Relaxed point defects in Ba4Ta2O9 (P63/m)

Each is one defect in a periodic cell, named by the atoms that it adds and removes. Nearby atoms may have rearranged, and its site needn't be the most stable one. Unless it was free, the lattice is the bulk crystal's, which may come from another functional.

One interstitial Mg atom (Ba24MgO54Ta12), relaxed in r2SCAN with the lattice free:
91
Lattice="-0.0179 -10.515 0.0392 9.1562 -5.2425 0.0938 0.1395 -0.0627 15.9989" pbc="T T T"
Ba 3.601 -5.234 0.049
O 3.581 -7.409 1.218
O 1.485 -9.303 1.312
O 4.306 -10.146 1.445
O 7.762 -9.492 1.636
O 0.349 -1.894 1.63
O 1.531 -4.64 1.71
Ba 6.237 -7.294 1.813
Ba 0.146 -6.999 1.846
Ba 3.08 -1.873 2.021
O 4.575 -4.05 2.147
O 6.621 -12.517 2.151
Ta 3.098 -8.923 2.241
O 7.356 -4.833 2.161
Ta 0.109 -3.594 2.697
Ta 6.205 -3.604 3.038
O 4.516 -8.312 3.699
O 1.911 -7.888 3.692
O 2.807 -10.378 3.763
Ba 0.105 -0.167 3.847
Ba 6.174 -10.528 3.919
O 7.822 -7.877 3.999
Ba 3.033 -5.35 3.964
O 1.606 -2.867 4.02
O 9.043 -10.528 4.055
O 7.609 -13.83 4.593
O 5.124 -12.95 4.557
O 5.648 -5.011 4.557
Ta 3.061 -8.837 5.201
Ta 9.192 -8.833 5.398
Ba 6.123 -7.285 5.893
Ba 0.164 -6.999 5.92
O 3.333 -7.164 6.042
Ta 6.079 -3.59 6.021
Ba 2.875 -1.695 5.99
O 4.399 -9.872 6.052
O 1.505 -9.437 6.102
O 0.086 -1.908 6.346
O 7.669 -9.576 6.416
O 1.403 -4.521 6.383
O 6.48 -5.101 7.137
O 4.533 -3.235 7.071
O 7.162 -12.974 7.152
Ba 5.959 -10.719 7.928
Ba 8.952 -15.567 8.009
Ba 3.315 -5.424 7.958
Ba 9.145 -8.803 8.811
O 1.552 -6.744 9.557
O 2.503 -3.543 9.625
Ba 6.038 -3.529 9.578
O 4.43 -11.794 9.673
O 1.584 -11.299 9.688
O 7.868 -11.129 9.735
O 7.668 -6.667 9.716
O 5.496 -8.66 9.799
O 8.659 -13.967 10.081
O 4.834 -5.87 10.075
Ba 2.939 -8.852 10.293
Ta 2.895 -1.922 10.479
Ta 9.104 -12.199 10.654
Ta 6.144 -7.105 10.703
Ba 5.946 -10.578 11.837
O 0.473 -5.4 11.826
Ba 0.106 -0.152 11.828
O 4.204 -2.785 11.866
O 3.061 -10.849 12.007
O 7.246 -8.305 11.985
Ba 3.031 -5.242 11.955
O 1.558 -2.501 12.133
O 1.143 -7.919 12.224
O 6.655 -5.683 12.225
O 7.749 -12.496 12.269
O 4.82 -7.54 12.498
Mg 8.987 -8.87 12.665
Ta 3.085 -1.751 13.472
Ba 6.132 -13.988 13.631
Ta 0.13 -6.753 13.567
Ta 6.469 -7.187 13.729
O 4.747 -11.6 14.102
O 8.408 -10.338 14.139
O 8.362 -7.274 14.067
O 3.138 -3.427 14.389
Ba 3.241 -8.835 14.497
O 1.771 -6.401 14.475
O 1.907 -11.252 14.579
O 8.446 -13.153 14.92
O 5.823 -8.532 14.884
O 6.154 -5.753 14.96
Ba 0.66 -3.561 15.558
Ba 6.482 -10.899 15.944
Ba 8.904 -5.212 15.96
